Relaxed crystal structures

SnSi2O5 (C2/c), relaxed in r2SCAN:
{"group": "C2/c", "cell": {"a": 15.97, "b": 5.349, "c": 5.314, "beta": 101.75}, "sites": [["Sn", "4e", 0, 0.1857, 0.25], ["Si", "8f", 0.1516, 0.3344, 0.9231], ["O", "4c", 0.25, 0.25, 0], ["O", "8f", 0.0829, 0.115, 0.9306], ["O", "8f", 0.1375, 0.4561, 0.636]]}

TiSn2O4 (P21/c), relaxed in r2SCAN:
{"group": "P2_1/c", "cell": {"a": 8.25, "b": 4.846, "c": 5.567, "beta": 95.93}, "sites": [["Ti", "2a", 0, 0, 0], ["Sn", "4e", 0.3067, 0.0082, 0.7147], ["O", "4e", 0.0803, 0.2944, 0.2331], ["O", "4e", 0.2189, 0.664, 0.525]]}

TiSnO3 (R-3), relaxed in PBEsol:
{"group": "R-3", "cell": {"a": 5.073, "c": 20.678}, "sites": [["Sn", "6c", 0, 0, 0.3942], ["Ti", "6c", 0, 0, 0.1706], ["O", "18f", 0.3346, 0.0244, 0.2183]]}

Ba2SnWO6 (Fm-3m), relaxed in r2SCAN:
{"group": "Fm-3m", "cell": {"a": 8.606}, "sites": [["Sn", "4a", 0, 0, 0], ["W", "4b", 0.5, 0.5, 0.5], ["Ba", "8c", 0.25, 0.25, 0.25], ["O", "24e", 0.2767, 0, 0]]}

PbSn3O4 (P4/nmm), relaxed in r2SCAN:
{"group": "P4/nmm", "origin": 1, "cell": {"a": 3.846, "c": 20.461}, "sites": [["Pb", "2c", 0, 0.5, 0.0606], ["Sn", "2c", 0, 0.5, 0.3164], ["Sn", "2c", 0, 0.5, 0.5554], ["Sn", "2c", 0, 0.5, 0.7947], ["O", "2a", 0, 0, 0], ["O", "4f", 0, 0, 0.2609], ["O", "2b", 0, 0, 0.5]]}
